Relaxed structures: In0.3125Ga0.6875As0.125Sb0.875/In0.0625Al0.9375As0.375Sb0.625 on GaSb(001)

Each layer is strained to the substrate's lattice, and an alloy is one quasirandom cell.

A superlattice of the two layers (Al22As10Ga15In11Sb38), relaxed in r2SCAN:
96
Lattice="8.6394 0 0 0 8.6394 0 0 0 36.4399" pbc="T T T"
Ga 8.602 4.445 0.72
In 8.616 8.513 0.759
Ga 4.339 8.601 0.787
Ga 4.347 4.342 0.851
Sb 2.118 4.374 2.219
Sb 2.249 8.591 2.331
Sb 6.509 4.442 2.363
Sb 6.385 8.499 2.423
In 2.111 2.201 3.905
In 6.517 2.16 3.952
In 2.246 6.435 4.058
Ga 6.392 6.457 4.088
Sb 4.295 2.257 5.579
As 4.397 6.396 5.563
Sb 8.571 6.496 5.624
Sb 0.02 2.124 5.705
Ga 4.329 4.426 7.033
Ga 8.631 4.331 7.121
In 4.245 8.555 7.103
Ga 0.085 8.607 7.219
Sb 6.45 4.336 8.591
Sb 2.186 4.355 8.576
As 2.091 8.621 8.667
Sb 6.55 8.634 8.686
Ga 2.157 2.094 10.043
Ga 6.463 2.19 10.12
Ga 6.474 6.458 10.134
Ga 2.143 6.562 10.056
Sb 4.307 2.128 11.614
Sb 8.635 2.244 11.604
Sb 0.007 6.416 11.584
Sb 4.294 6.513 11.59
Ga 4.305 4.334 13.065
Ga 8.634 4.356 13.187
Ga 4.334 8.624 13.16
In 8.597 8.626 13.239
Sb 2.203 4.343 14.613
Sb 6.41 4.416 14.661
Sb 2.272 8.629 14.744
Sb 6.338 8.542 14.846
In 2.241 2.212 16.357
In 6.401 2.217 16.36
In 2.297 6.439 16.423
Ga 6.333 6.422 16.408
Sb 8.545 6.382 17.855
Sb 0.007 2.261 17.961
As 4.41 6.447 18.012
Sb 4.315 2.176 18.181
Al 0 4.354 19.529
Al 4.329 4.475 19.523
Al 4.333 8.474 19.47
In 0.002 8.609 19.491
Sb 2.158 4.393 21.077
Sb 6.489 4.372 21.053
Sb 2.247 8.573 21.12
Sb 6.401 8.591 21.098
Al 6.456 2.17 22.514
Al 2.192 2.17 22.561
Al 2.059 6.475 22.73
Al 6.574 6.474 22.654
Sb 8.612 2.155 24.045
Sb 4.359 2.165 24.108
Sb 4.356 6.475 24.12
As 8.595 6.483 24.084
Al 8.533 4.427 25.49
Al 8.532 8.531 25.499
Al 4.453 4.322 25.627
Al 4.449 8.636 25.638
Sb 2.142 4.35 26.94
As 6.526 4.349 26.974
Sb 2.125 8.609 26.967
As 6.537 8.61 26.994
Al 6.584 2.171 28.255
Al 6.498 6.468 28.344
Al 2.044 2.172 28.411
Al 2.164 6.466 28.502
As 8.591 2.248 29.696
As 8.61 6.392 29.692
As 4.365 6.484 29.731
Sb 4.355 2.148 29.756
In 8.615 0 31.116
Al 8.612 4.323 31.066
Al 4.343 4.443 31.144
Al 4.345 8.507 31.18
Sb 2.14 4.341 32.622
Sb 6.498 4.352 32.66
Sb 2.22 8.606 32.76
Sb 6.418 8.597 32.796
Al 2.19 2.197 34.201
Al 6.453 2.196 34.185
Al 2.057 6.427 34.266
Al 6.581 6.43 34.29
As 0 6.387 35.638
Sb 8.623 2.242 35.683
Sb 4.319 6.443 35.712
Sb 4.342 2.18 35.775
